Relaxed structures from a DFT study of these cases:
- HfCl4 adsorbed on a full inhibitor layer of butanoic acid (bound by nPrCOOH + OH* → C4H7O2* + H2O; 3.4 per nm²) on amorphous SiO2 with 4.1 OH per nm²
- the reaction [C4H7O2]* + HfCl4 → Cl* + [C4H7O2]HfCl3 at a full inhibitor layer of butanoic acid (bound by nPrCOOH + OH* → C4H7O2* + H2O; 3.4 per nm²) on amorphous SiO2 with 4.1 OH per nm²
- the reaction O-H* + HfCl4 → O-HfCl3* + HCl at a full inhibitor layer of butanoic acid (bound by nPrCOOH + OH* → C4H7O2* + H2O; 3.4 per nm²) on amorphous SiO2 with 4.1 OH per nm²
- HfCl4 adsorbed on a full inhibitor layer of butanoic acid (bound by nPrCOOH + OH* → C4H7O2* + H2O; 3.4 per nm²), less one molecule per cell, on amorphous SiO2 with 4.1 OH per nm²
- the reaction O-H* + HfCl4 → O-HfCl3* + HCl at a full inhibitor layer of butanoic acid (bound by nPrCOOH + OH* → C4H7O2* + H2O; 3.4 per nm²), less one molecule per cell, on amorphous SiO2 with 4.1 OH per nm²
- the reaction [C4H7O2]* + HfCl4 → Cl* + [C4H7O2]HfCl3 at a full inhibitor layer of butanoic acid (bound by nPrCOOH + OH* → C4H7O2* + H2O; 3.4 per nm²), less one molecule per cell, on amorphous SiO2 with 4.1 OH per nm²

They can include metastable forms and reference structures, such as a clean host or a free molecule. Learned potentials proposed many of the starting structures, and made any amorphous part.

A slab (C20Cl4H42HfO65Si29), relaxed in r2SCAN+rVV10 with the first 34 atoms held:
161
Lattice="12.0481 0 0 -0.1842 12.0409 0 0 0 27.5" pbc="T T F"
H 6.495 8.504 6
H 1.397 2.37 6.221
H 5.891 4.253 6.189
H 11.44 11.547 6.235
O 0.269 11.591 6.618
O 0.771 2.226 6.933
O 8.161 3.645 7.092
H 10.633 4.226 7.212
Si 6.606 3.958 7.436
Si 6.571 8.685 7.449
Si 0.771 0.764 7.654
O 7.192 10.182 7.743
H 2.94 4.14 7.884
Si 9.444 3.98 8.027
O 5.941 2.668 8.148
O 7.549 7.546 8.092
O 5.076 8.57 8.086
O 2.237 0.405 8.21
O 6.488 5.182 8.481
O 9.145 0.083 8.704
O 11.695 0.874 8.784
O 9.067 5.368 8.81
O 3.884 10.753 8.875
O 9.703 2.679 8.951
Si 7.654 6.183 8.968
Si 7.948 10.878 9
Si 3.326 0.06 9.347
Si 10.2 1.178 9.301
Si 4.285 9.267 9.312
O 8.806 9.659 9.647
O 2.968 8.441 9.835
O 6.863 11.426 10.101
O 5.329 9.28 10.562
O 2.308 11.819 10.685
Si 3.006 4.311 9.327
O 3.015 5.906 9.452
O 4.469 1.166 9.66
Si 5.352 2.522 9.665
O 4.369 3.75 9.983
O 1.787 3.639 10.156
O 7.343 6.411 10.546
Si 2.853 7.024 10.575
O 6.508 2.641 10.811
O 10.307 1.086 10.908
Si 9.206 9.466 11.214
O 1.407 6.804 11.278
O 11.717 3.254 11.528
O 10.696 9.998 11.47
O 4.132 7.028 11.582
O 9.022 3.192 11.722
Si 1.283 3.334 11.667
O 8.997 7.958 11.749
Si 7.117 11.481 11.702
Si 10.425 2.373 11.897
Si 4.96 8.402 11.91
Si 7.588 2.476 12.006
Si 7.654 7.069 11.988
Si 1.996 0.313 12.124
O 7.87 0.886 12.116
O 8.214 10.387 12.079
O 1.977 1.949 12.188
O 0.292 11.887 12.331
O 6.403 7.986 12.489
O 1.61 4.597 12.66
Si 1.127 6.153 12.739
O 5.866 11.193 12.687
O 3.949 9.253 12.839
Si 11.407 10.654 12.768
O 7.898 6.001 13.193
O 11.622 6.218 13.264
O 0.28 9.433 13.294
O 2.719 11.624 13.26
O 10.644 1.894 13.418
O 7.179 2.903 13.524
O 1.863 7.2 13.748
O 10.277 11.312 13.758
Si 3.343 10.28 13.933
Si 1.123 8.543 14.349
Si 5.92 11.308 14.316
Si 10.193 0.728 14.432
Cl 4.629 4.928 14.539
O 6.131 0.813 14.705
H 1.377 1.714 14.706
Si 7.295 1.917 14.813
Si 8.177 6.293 14.771
Si 11.159 6.691 14.752
O 9.613 7.077 14.789
O 7.266 10.484 14.825
O 8.692 1.096 14.901
O 2.315 9.472 14.891
O 4.555 10.71 14.902
H 2.528 2.947 15.191
O 6.974 7.396 15.201
O -0.007 7.924 15.345
H 4.744 3.944 15.448
C 1.659 2.379 15.525
H 0.831 3.075 15.667
O 11.603 5.399 15.723
O 0.235 11.162 15.739
O 11.054 0.871 15.823
H 4.556 7.399 15.818
H 9.653 10.31 15.77
O 8.192 5.173 15.893
O 6.978 2.652 16.229
H 5.105 9.014 16.158
C 7.57 10.494 16.155
C 0.067 0.149 16.261
H 8.889 8.875 16.327
C 6.518 7.508 16.432
H 2.765 0.859 16.549
C 5.121 7.992 16.547
C 8.92 9.956 16.498
O 4.77 2.801 16.573
C 1.983 1.586 16.783
C 5.847 2.395 16.954
C 11.376 5.415 17.026
O 6.761 10.894 16.956
C 0.776 0.831 17.381
H 1.292 4.754 17.383
O 7.234 7.219 17.401
O 10.385 5.997 17.469
H 2.396 2.239 17.553
H 11.435 9.775 17.649
H 6.486 0.632 17.846
H 0.003 3.641 17.799
H 3.419 8.09 17.791
H 0.087 1.513 17.881
C 0.314 4.691 17.867
C 4.493 7.933 17.933
C 9.328 10.253 17.935
Hf 8.301 5.367 17.951
H 1.123 0.081 18.093
H 9.438 11.336 18.059
C 6.091 1.597 18.18
H 4.614 6.927 18.341
H 10.457 8.446 18.278
C 10.61 9.526 18.32
Cl 9.319 3.247 18.382
H 4.891 9.98 18.523
H 4.136 0.799 18.555
H 8.518 9.95 18.603
H 6.922 2.072 18.708
Cl 6.159 4.726 18.737
H 0.384 7.28 18.895
C 5.027 8.969 18.912
C 4.883 1.403 19.078
H 1.982 6.556 19.128
H 6.091 8.826 19.106
H 4.42 2.373 19.279
C 0.342 5.15 19.32
H 10.904 9.772 19.341
C 0.945 6.54 19.47
H 11.376 5.128 19.723
H 0.927 4.424 19.889
Cl 8.827 6.593 19.929
H 4.503 8.896 19.867
H 5.576 11.805 20.197
C 5.282 0.728 20.384
H 0.93 6.86 20.512
H 5.988 1.348 20.94
H 4.414 0.553 21.022

A slab (C20Cl3H41HfO65Si29), relaxed in r2SCAN+rVV10 with the first 34 atoms held:
159
Lattice="12.0481 0 0 -0.1842 12.0409 0 0 0 27.5" pbc="T T F"
H 6.495 8.504 6
H 1.397 2.37 6.221
H 5.891 4.253 6.189
H 11.44 11.547 6.235
O 0.269 11.591 6.618
O 0.771 2.226 6.933
O 8.161 3.645 7.092
H 10.633 4.226 7.212
Si 6.606 3.958 7.436
Si 6.571 8.685 7.449
Si 0.771 0.764 7.654
O 7.192 10.182 7.743
H 2.94 4.14 7.884
Si 9.444 3.98 8.027
O 5.941 2.668 8.148
O 7.549 7.546 8.092
O 5.076 8.57 8.086
O 2.237 0.405 8.21
O 6.488 5.182 8.481
O 9.145 0.083 8.704
O 11.695 0.874 8.784
O 9.067 5.368 8.81
O 3.884 10.753 8.875
O 9.703 2.679 8.951
Si 7.654 6.183 8.968
Si 7.948 10.878 9
Si 3.326 0.06 9.347
Si 10.2 1.178 9.301
Si 4.285 9.267 9.312
O 8.806 9.659 9.647
O 2.968 8.441 9.835
O 6.863 11.426 10.101
O 5.329 9.28 10.562
O 2.308 11.819 10.685
Si 3.003 4.309 9.327
O 3.011 5.904 9.454
O 4.469 1.166 9.66
Si 5.354 2.522 9.666
O 4.366 3.748 9.983
O 1.783 3.638 10.157
O 7.342 6.41 10.546
Si 2.851 7.024 10.574
O 6.505 2.647 10.816
O 10.306 1.089 10.908
Si 9.208 9.467 11.213
O 1.404 6.807 11.277
O 11.712 3.261 11.531
O 10.7 9.992 11.469
O 4.132 7.025 11.581
O 9.016 3.188 11.74
Si 1.277 3.332 11.666
Si 7.115 11.478 11.703
O 8.997 7.958 11.75
Si 10.422 2.373 11.902
Si 4.959 8.403 11.909
Si 7.578 2.475 12.02
Si 7.654 7.069 11.987
Si 1.996 0.31 12.125
O 7.862 0.885 12.115
O 8.217 10.388 12.078
O 1.972 1.947 12.187
O 0.293 11.881 12.327
O 6.4 7.982 12.489
O 1.616 4.598 12.659
Si 1.121 6.152 12.735
O 5.866 11.175 12.684
O 3.94 9.247 12.834
Si 11.409 10.65 12.768
O 7.894 5.996 13.191
O 11.618 6.218 13.261
O 0.284 9.425 13.289
O 2.72 11.621 13.26
O 10.659 1.886 13.417
O 7.152 2.903 13.533
O 1.863 7.188 13.752
O 10.278 11.305 13.756
Si 3.343 10.277 13.932
Si 1.123 8.539 14.348
Si 5.923 11.299 14.315
Si 10.189 0.723 14.428
O 6.129 0.801 14.692
H 1.427 1.718 14.725
Si 7.281 1.916 14.833
Si 8.186 6.285 14.768
Si 11.158 6.689 14.752
O 9.612 7.08 14.784
O 7.267 10.469 14.822
O 8.687 1.092 14.875
O 2.318 9.464 14.889
O 4.559 10.693 14.9
O 6.948 7.355 15.189
H 2.598 2.92 15.25
O -0.007 7.922 15.343
C 1.706 2.373 15.553
H 0.887 3.082 15.685
O 11.604 5.397 15.719
O 0.255 11.181 15.709
O 11.047 0.866 15.822
H 4.537 7.368 15.827
H 9.652 10.307 15.77
O 8.198 5.164 15.888
H 5.087 8.982 16.145
C 7.569 10.486 16.153
C 0.069 0.154 16.25
O 7.005 2.614 16.262
H 8.891 8.87 16.33
C 6.513 7.489 16.427
O 4.773 2.721 16.546
C 5.11 7.964 16.547
C 8.92 9.952 16.499
H 2.771 0.832 16.586
C 1.994 1.566 16.811
C 5.828 2.358 16.974
C 11.374 5.413 17.023
O 6.758 10.89 16.951
C 0.767 0.823 17.385
H 1.289 4.747 17.386
O 7.245 7.228 17.389
O 10.383 5.998 17.461
H 2.404 2.209 17.591
H 11.436 9.788 17.643
H -0.003 3.637 17.797
H 3.416 8.085 17.8
H 6.513 0.637 17.927
H 0.077 1.509 17.877
C 0.308 4.687 17.867
C 4.489 7.924 17.938
C 9.327 10.251 17.935
Hf 8.297 5.35 17.952
H 1.094 0.066 18.099
H 9.429 11.335 18.059
C 6.094 1.601 18.229
H 10.47 8.453 18.274
C 10.614 9.534 18.315
Cl 9.328 3.252 18.413
H 4.608 6.923 18.358
H 4.904 9.976 18.502
H 4.14 0.794 18.587
H 8.52 9.941 18.603
Cl 6.148 4.743 18.723
H 6.904 2.108 18.758
H 0.388 7.276 18.896
C 5.034 8.969 18.902
C 4.878 1.402 19.117
H 1.982 6.544 19.134
H 6.096 8.819 19.095
H 4.408 2.371 19.307
C 0.334 5.146 19.319
H 10.911 9.78 19.336
C 0.943 6.533 19.473
H 11.367 5.129 19.72
H 0.914 4.417 19.89
Cl 8.821 6.593 19.918
H 4.511 8.909 19.858
H 5.557 11.809 20.254
C 5.263 0.735 20.43
H 0.927 6.852 20.515
H 5.966 1.355 20.99
H 4.389 0.566 21.062

A slab (C20Cl4H42HfO65Si29), relaxed in r2SCAN+rVV10 with the first 34 atoms held:
161
Lattice="12.0481 0 0 -0.1842 12.0409 0 0 0 27.5" pbc="T T F"
H 6.495 8.504 6
H 1.397 2.37 6.221
H 5.891 4.253 6.189
H 11.44 11.547 6.235
O 0.269 11.591 6.618
O 0.771 2.226 6.933
O 8.161 3.645 7.092
H 10.633 4.226 7.212
Si 6.606 3.958 7.436
Si 6.571 8.685 7.449
Si 0.771 0.764 7.654
O 7.192 10.182 7.743
H 2.94 4.14 7.884
Si 9.444 3.98 8.027
O 5.941 2.668 8.148
O 7.549 7.546 8.092
O 5.076 8.57 8.086
O 2.237 0.405 8.21
O 6.488 5.182 8.481
O 9.145 0.083 8.704
O 11.695 0.874 8.784
O 9.067 5.368 8.81
O 3.884 10.753 8.875
O 9.703 2.679 8.951
Si 7.654 6.183 8.968
Si 7.948 10.878 9
Si 3.326 0.06 9.347
Si 10.2 1.178 9.301
Si 4.285 9.267 9.312
O 8.806 9.659 9.647
O 2.968 8.441 9.835
O 6.863 11.426 10.101
O 5.329 9.28 10.562
O 2.308 11.819 10.685
Si 3.007 4.301 9.325
O 3.021 5.895 9.462
O 4.471 1.161 9.658
Si 5.353 2.515 9.657
O 4.366 3.738 9.993
O 1.779 3.609 10.125
O 7.316 6.456 10.519
Si 2.855 7.024 10.573
O 6.531 2.624 10.773
O 10.336 1.114 10.909
Si 9.196 9.482 11.217
O 1.402 6.798 11.265
O 11.716 3.301 11.547
O 10.672 10.034 11.491
Si 1.286 3.321 11.643
O 4.131 7.031 11.586
O 9.021 7.967 11.736
Si 7.101 11.486 11.714
O 9.019 3.182 11.785
Si 10.441 2.386 11.921
Si 4.983 8.392 11.92
Si 7.58 2.448 11.987
Si 7.685 7.073 11.959
Si 1.995 0.287 12.131
O 7.926 0.874 12.08
O 8.161 10.353 12.087
O 1.945 1.924 12.168
O 0.309 11.829 12.372
O 6.417 7.936 12.518
O 1.71 4.582 12.612
Si 1.169 6.124 12.724
O 5.864 11.305 12.747
Si 11.389 10.631 12.813
O 4.005 9.257 12.866
O 8.04 5.909 13.012
O 11.702 6.089 13.327
O 2.745 11.615 13.252
O 10.735 1.871 13.421
O 0.187 9.364 13.355
O 6.995 2.825 13.458
O 1.897 7.19 13.72
O 10.269 11.312 13.802
H 3.499 2.782 13.888
Si 3.357 10.273 13.952
Si 1.112 8.496 14.363
Si 5.91 11.336 14.392
Si 10.229 0.747 14.451
Si 8.494 5.688 14.544
O 9.023 4.172 14.719
Si 7.311 1.963 14.804
H 1.161 3.071 14.795
O 7.204 10.417 14.835
O 6.191 0.81 14.91
O 8.717 1.16 14.86
H 4.49 4.712 14.853
Si 11.311 6.467 14.869
O 2.287 9.469 14.863
O 4.533 10.735 14.944
H 1.727 1.404 14.957
C 3.32 2.867 14.961
O 9.725 6.685 14.959
H 2.793 4.974 15.145
C 1.899 2.43 15.284
H 4.026 2.19 15.449
C 3.625 4.3 15.383
O 0.048 7.799 15.385
H 9.527 4.037 15.564
H 9.587 10.037 15.623
O 11.833 5.231 15.813
Cl 6.96 6.196 15.757
O 0.219 11.165 15.772
O 11.029 0.865 15.886
H 8.714 8.574 15.909
O 6.999 2.929 16.106
C 7.579 10.316 16.148
C 8.868 9.581 16.308
C 11.964 0.019 16.412
H 1.725 2.464 16.36
C 3.913 4.458 16.836
H 2.583 11.913 16.758
C 11.414 4.628 16.95
O 10.358 4.029 16.983
O 6.916 10.811 17.024
O 4.487 5.504 17.278
H 7.727 0.768 17.366
C 7.045 2.735 17.424
H 8.968 1.964 17.675
O 3.642 3.539 17.681
H 10.449 9.274 17.704
C 9.385 9.53 17.739
C 2.737 0 17.842
C 0.213 0.333 17.847
H 1.205 4.118 17.778
H 0.354 1.415 17.934
C 7.944 1.671 17.945
H 2.935 1.05 18.069
O 6.353 3.449 18.135
C 0.338 4.724 18.073
H 0.72 5.75 18.106
H 8.721 7.519 18.19
H 1.056 10.531 18.219
H 9.314 10.53 18.18
H 3.367 11.449 18.261
H 11.338 0.118 18.399
C 1.211 11.596 18.412
C 8.632 8.527 18.601
H 7.569 8.766 18.65
Hf 4.801 4.592 19.233
H 11.387 3.29 19.313
H 9.946 5.367 19.32
C 7.8 1.384 19.434
C 11.833 4.283 19.42
H 1.212 11.725 19.497
H 8.233 0.397 19.617
H 9.017 8.505 19.621
H 6.74 1.301 19.677
Cl 6.62 5.92 19.92
C 10.811 5.263 19.979
H 8.09 3.424 20.135
H 0.626 4.185 20.108
Cl 3.024 5.879 20.08
H 11.26 6.25 20.112
H 9.548 2.431 20.166
C 8.467 2.419 20.327
Cl 4.56 2.761 20.697
H 10.44 4.934 20.95
H 8.288 2.196 21.379

A slab (C16ClH35O63Si29), relaxed in r2SCAN+rVV10 with the first 34 atoms held:
144
Lattice="12.0481 0 0 -0.1842 12.0409 0 0 0 27.5" pbc="T T F"
H 6.495 8.504 6
H 1.397 2.37 6.221
H 5.891 4.253 6.189
H 11.44 11.547 6.235
O 0.269 11.591 6.618
O 0.771 2.226 6.933
O 8.161 3.645 7.092
H 10.633 4.226 7.212
Si 6.606 3.958 7.436
Si 6.571 8.685 7.449
Si 0.771 0.764 7.654
O 7.192 10.182 7.743
H 2.94 4.14 7.884
Si 9.444 3.98 8.027
O 5.941 2.668 8.148
O 7.549 7.546 8.092
O 5.076 8.57 8.086
O 2.237 0.405 8.21
O 6.488 5.182 8.481
O 9.145 0.083 8.704
O 11.695 0.874 8.784
O 9.067 5.368 8.81
O 3.884 10.753 8.875
O 9.703 2.679 8.951
Si 7.654 6.183 8.968
Si 7.948 10.878 9
Si 3.326 0.06 9.347
Si 10.2 1.178 9.301
Si 4.285 9.267 9.312
O 8.806 9.659 9.647
O 2.968 8.441 9.835
O 6.863 11.426 10.101
O 5.329 9.28 10.562
O 2.308 11.819 10.685
Si 3.015 4.298 9.328
O 3.026 5.893 9.456
O 4.47 1.162 9.656
Si 5.357 2.512 9.658
O 4.38 3.743 9.989
O 1.803 3.605 10.154
O 7.312 6.452 10.52
Si 2.861 7.021 10.568
O 6.536 2.615 10.771
O 10.332 1.106 10.905
Si 9.186 9.478 11.222
O 1.412 6.787 11.264
O 11.728 3.285 11.541
O 10.657 10.03 11.514
O 4.135 7.032 11.582
Si 1.297 3.314 11.667
O 9.013 7.961 11.737
Si 7.097 11.487 11.714
O 9.026 3.186 11.757
Si 10.442 2.384 11.905
Si 4.98 8.394 11.924
Si 7.593 2.445 11.981
Si 7.677 7.068 11.959
Si 1.989 0.287 12.131
O 7.934 0.868 12.078
O 8.15 10.347 12.093
O 1.958 1.925 12.218
O 0.29 11.841 12.304
O 6.415 7.937 12.521
O 1.687 4.578 12.646
Si 1.164 6.122 12.722
O 5.857 11.306 12.745
Si 11.395 10.654 12.812
O 4.004 9.242 12.889
O 8.021 5.904 13.019
O 2.739 11.587 13.225
O 11.678 6.135 13.286
O 10.71 1.868 13.405
O 0.212 9.402 13.36
O 7.041 2.83 13.455
O 1.888 7.187 13.723
O 10.306 11.307 13.856
Si 3.344 10.272 13.958
Si 1.116 8.497 14.35
Si 5.887 11.362 14.389
Si 10.217 0.759 14.454
Si 8.482 5.699 14.548
O 9.074 4.209 14.733
Si 7.308 1.972 14.817
Si 11.275 6.508 14.82
O 6.162 0.836 14.889
O 8.704 1.123 14.878
H 2.499 2.128 14.893
O 9.691 6.741 14.936
O 2.28 9.465 14.888
O 7.175 10.441 14.861
O 4.516 10.75 14.949
O 0.725 11.993 15.234
O 0.026 7.823 15.368
H 9.504 4.069 15.606
O 11.778 5.244 15.743
H 9.544 10.038 15.749
H 3.885 2.717 15.812
Cl 6.938 6.165 15.776
O 11.063 0.983 15.864
C 2.811 2.534 15.857
H 8.621 8.587 15.928
C 0.335 0.692 15.994
H 2.319 3.504 15.983
O 7.052 2.945 16.083
C 7.52 10.353 16.176
C 8.778 9.572 16.375
H 2.954 0.613 16.82
C 2.475 1.579 16.997
C 11.41 4.834 16.976
O 6.86 10.88 17.038
O 10.381 4.217 17.144
C 0.974 1.367 17.173
H 0.443 2.304 17.358
C 6.836 2.733 17.425
H 7.669 0.832 17.667
H 8.844 2.131 17.723
H 1.265 4.581 17.789
H 10.251 9.09 17.834
C 9.22 9.457 17.826
H 2.883 1.964 17.935
H 0.661 6.205 17.898
H 0.765 0.731 18.042
O 5.915 3.272 17.965
C 0.366 5.158 18.037
C 7.848 1.835 18.072
H 8.327 7.523 18.22
H 9.236 10.454 18.276
C 8.335 8.529 18.648
H 7.307 8.89 18.672
H 9.97 5.789 19.259
H 11.566 3.859 19.515
C 11.935 4.886 19.454
C 7.767 1.824 19.59
H 8.691 8.452 19.677
H 6.733 1.637 19.888
H 9.299 3.315 19.916
H 7.661 3.969 19.874
C 10.851 5.86 19.898
H 11.216 6.889 19.861
H 8.36 0.983 19.959
H 0.746 4.952 20.125
C 8.264 3.124 20.208
H 10.531 5.655 20.921
H 8.221 3.09 21.298

A slab (C16Cl4H36HfO64Si29), relaxed in r2SCAN+rVV10 with the first 34 atoms held:
150
Lattice="12.0481 0 0 -0.1842 12.0409 0 0 0 27.5" pbc="T T F"
H 6.495 8.504 6
H 1.397 2.37 6.221
H 5.891 4.253 6.189
H 11.44 11.547 6.235
O 0.269 11.591 6.618
O 0.771 2.226 6.933
O 8.161 3.645 7.092
H 10.633 4.226 7.212
Si 6.606 3.958 7.436
Si 6.571 8.685 7.449
Si 0.771 0.764 7.654
O 7.192 10.182 7.743
H 2.94 4.14 7.884
Si 9.444 3.98 8.027
O 5.941 2.668 8.148
O 7.549 7.546 8.092
O 5.076 8.57 8.086
O 2.237 0.405 8.21
O 6.488 5.182 8.481
O 9.145 0.083 8.704
O 11.695 0.874 8.784
O 9.067 5.368 8.81
O 3.884 10.753 8.875
O 9.703 2.679 8.951
Si 7.654 6.183 8.968
Si 7.948 10.878 9
Si 3.326 0.06 9.347
Si 10.2 1.178 9.301
Si 4.285 9.267 9.312
O 8.806 9.659 9.647
O 2.968 8.441 9.835
O 6.863 11.426 10.101
O 5.329 9.28 10.562
O 2.308 11.819 10.685
Si 3.005 4.3 9.333
O 2.986 5.894 9.48
O 4.466 1.167 9.658
Si 5.355 2.519 9.659
O 4.377 3.753 9.984
O 1.801 3.601 10.167
O 7.301 6.467 10.511
Si 2.847 7.03 10.589
O 6.531 2.63 10.776
O 10.328 1.098 10.905
Si 9.206 9.485 11.214
O 1.409 6.811 11.32
O 10.688 10.014 11.487
O 11.727 3.276 11.553
O 4.135 7.034 11.587
Si 1.295 3.314 11.681
O 9.021 7.968 11.729
Si 7.106 11.483 11.714
O 9.03 3.18 11.754
Si 10.441 2.372 11.911
Si 7.683 7.08 11.943
Si 4.984 8.396 11.924
Si 7.588 2.457 11.988
Si 2.002 0.294 12.134
O 7.91 0.876 12.083
O 8.184 10.364 12.088
O 1.971 1.932 12.23
O 0.301 11.852 12.297
O 6.42 7.936 12.525
O 1.669 4.581 12.666
O 5.878 11.252 12.748
Si 1.155 6.126 12.772
Si 11.415 10.651 12.786
O 4.002 9.236 12.891
O 8.047 5.894 12.972
O 2.758 11.596 13.228
O 0.26 9.405 13.318
O 10.709 1.846 13.406
O 11.676 6.132 13.373
O 7.065 2.864 13.464
O 1.887 7.179 13.785
O 10.303 11.28 13.814
Si 3.365 10.282 13.96
Si 10.211 0.722 14.439
Si 1.131 8.528 14.355
Si 5.909 11.368 14.391
Si 8.553 5.705 14.478
O 9.23 4.263 14.683
O 6.141 0.864 14.813
Si 7.311 1.976 14.822
O 8.7 1.102 14.858
Si 11.237 6.609 14.87
O 9.647 6.848 14.893
O 2.304 9.477 14.898
O 7.209 10.491 14.919
O 4.544 10.735 14.952
O 0.707 11.875 15.224
O 7.17 6.02 15.37
O 0.013 7.915 15.381
H 3.047 1.223 15.627
H 9.466 3.993 15.589
H 9.524 10.017 15.684
O 11.054 0.876 15.85
O 11.725 5.412 15.913
C 0.287 0.486 16.042
O 7.125 2.943 16.094
H 5.867 8.181 16.169
C 7.556 10.568 16.243
C 8.862 9.902 16.546
H 8.67 8.822 16.613
C 3.242 1.4 16.686
C 7.187 5.946 16.684
H 4.282 1.137 16.878
H 3.133 2.473 16.874
H 7.68 2.783 16.87
H 5.104 5.862 16.851
H 1.619 4.319 16.978
O 6.849 11.127 17.041
C 11.934 5.467 17.224
O 8.235 5.605 17.241
H 3.597 7.912 17.177
C 5.762 7.896 17.22
H 11.563 10.095 17.221
H 1.872 6.004 17.314
C 0.83 0.94 17.362
H 0.642 2.017 17.439
C 5.935 6.368 17.352
H 2.256 11.566 17.382
C 2.297 0.594 17.57
C 1.276 5.131 17.628
Cl 9.834 3.08 17.722
C 4.415 8.36 17.748
H 4.33 9.444 17.655
H 6.564 8.386 17.779
C 9.5 10.407 17.835
H 9.548 11.5 17.802
O 11.04 5.789 18
C 10.888 9.817 18.036
H 0.186 0.495 18.129
H 10.848 8.726 18.071
H 5.967 6.067 18.398
H 2.543 0.763 18.622
H 8.855 10.154 18.679
H 3.41 3.837 18.838
H 4.288 8.097 18.8
H 11.327 10.159 18.975
C 1.49 4.832 19.101
Hf 9.25 5.044 19.134
H 3.53 5.56 19.198
H 0.927 3.935 19.37
C 2.968 4.65 19.419
H 1.068 5.641 19.701
Cl 8.861 7.313 19.701
Cl 7.21 4.097 19.823
H 3.115 4.42 20.474
Cl 10.536 4.419 20.984

A slab (C16Cl4H36HfO64Si29), relaxed in r2SCAN+rVV10 with the first 34 atoms held:
150
Lattice="12.0481 0 0 -0.1842 12.0409 0 0 0 27.5" pbc="T T F"
H 6.495 8.504 6
H 1.397 2.37 6.221
H 5.891 4.253 6.189
H 11.44 11.547 6.235
O 0.269 11.591 6.618
O 0.771 2.226 6.933
O 8.161 3.645 7.092
H 10.633 4.226 7.212
Si 6.606 3.958 7.436
Si 6.571 8.685 7.449
Si 0.771 0.764 7.654
O 7.192 10.182 7.743
H 2.94 4.14 7.884
Si 9.444 3.98 8.027
O 5.941 2.668 8.148
O 7.549 7.546 8.092
O 5.076 8.57 8.086
O 2.237 0.405 8.21
O 6.488 5.182 8.481
O 9.145 0.083 8.704
O 11.695 0.874 8.784
O 9.067 5.368 8.81
O 3.884 10.753 8.875
O 9.703 2.679 8.951
Si 7.654 6.183 8.968
Si 7.948 10.878 9
Si 3.326 0.06 9.347
Si 10.2 1.178 9.301
Si 4.285 9.267 9.312
O 8.806 9.659 9.647
O 2.968 8.441 9.835
O 6.863 11.426 10.101
O 5.329 9.28 10.562
O 2.308 11.819 10.685
Si 3.011 4.3 9.327
O 3.026 5.897 9.445
O 4.472 1.161 9.655
Si 5.354 2.514 9.657
O 4.375 3.743 9.988
O 1.794 3.621 10.155
O 7.329 6.434 10.537
Si 2.858 7.019 10.562
O 6.534 2.621 10.772
O 10.328 1.107 10.907
Si 9.201 9.477 11.216
O 1.407 6.792 11.253
O 11.721 3.287 11.54
O 10.674 10.031 11.485
O 4.136 7.022 11.573
Si 1.292 3.327 11.67
O 9.01 7.962 11.743
Si 7.102 11.471 11.712
O 9.02 3.187 11.767
Si 10.44 2.385 11.907
Si 4.959 8.398 11.913
Si 7.588 2.438 11.981
Si 7.662 7.087 11.971
Si 2.005 0.303 12.135
O 7.919 0.86 12.073
O 8.172 10.348 12.088
O 1.958 1.939 12.205
O 0.312 11.839 12.311
O 6.396 7.959 12.52
O 1.666 4.595 12.645
Si 1.159 6.142 12.718
O 5.87 11.247 12.742
O 3.953 9.24 12.848
Si 11.399 10.656 12.793
O 7.966 5.987 13.127
O 2.778 11.626 13.229
O 11.671 6.183 13.285
O 0.188 9.386 13.344
O 10.693 1.889 13.417
O 7.051 2.805 13.467
O 1.895 7.21 13.708
O 10.297 11.311 13.813
Si 3.345 10.284 13.937
Si 1.119 8.519 14.336
Si 10.211 0.747 14.443
Si 5.911 11.278 14.386
Si 8.381 6.015 14.681
O 8.687 1.095 14.844
Si 7.262 1.874 14.792
Si 11.294 6.558 14.826
O 7.252 10.441 14.849
O 6.129 0.756 14.88
O 9.725 6.883 14.931
O 2.261 9.509 14.859
O 4.552 10.638 14.936
O 8.671 4.545 15.266
O 0.68 11.914 15.269
O 0.07 7.844 15.389
O 7.224 6.868 15.535
H 9.186 9.101 15.519
O 11.774 5.268 15.706
H 3.818 7.737 15.65
O 11.019 0.92 15.871
Cl 3.784 2.951 15.88
H 7.632 3.633 15.948
H 9.383 4.451 15.998
C 0.235 0.473 16.105
O 7.057 2.825 16.102
O 5.84 5.221 16.076
C 6.17 6.402 16.191
C 7.559 10.267 16.175
H 9.619 10.605 16.277
C 8.947 9.742 16.366
H 3.552 6.358 16.711
C 3.934 7.381 16.677
C 11.484 4.717 16.902
H 5.859 8.368 16.944
C 5.428 7.373 17.026
O 6.761 10.52 17.038
O 10.38 4.254 17.111
H 2.737 0.139 17.269
H 0.984 1.885 17.442
H 1.371 4.101 17.39
H 2.105 8.306 17.382
C 0.712 0.822 17.477
Hf 5.456 3.508 17.523
C 3.166 8.272 17.642
H 10.097 8.463 17.619
H 3.546 9.296 17.617
C 9.18 9.054 17.708
C 0.573 4.696 17.858
H 0.991 5.71 17.886
H 8.369 8.345 17.901
H 1.451 10.978 17.918
C 1.898 0 17.956
H 5.553 7.03 18.062
H 11.91 0.76 18.163
Cl 5.607 1.427 18.561
Cl 7.359 4.592 18.57
H 3.254 7.892 18.663
H 10.152 10.707 18.71
Cl 3.922 4.626 18.946
C 9.308 10.029 18.871
H 8.405 10.629 18.98
H 11.771 3.223 19.171
C 0.211 4.199 19.251
C 2.296 0.4 19.369
H 2.587 1.453 19.407
H 10.389 5.279 19.511
H 2.963 11.859 19.72
H 1.142 4.047 19.799
H 9.482 9.499 19.808
C 11.358 5.171 20.002
H 1.471 0.252 20.069
H 11.824 6.158 20.069
H 11.173 4.826 21.02
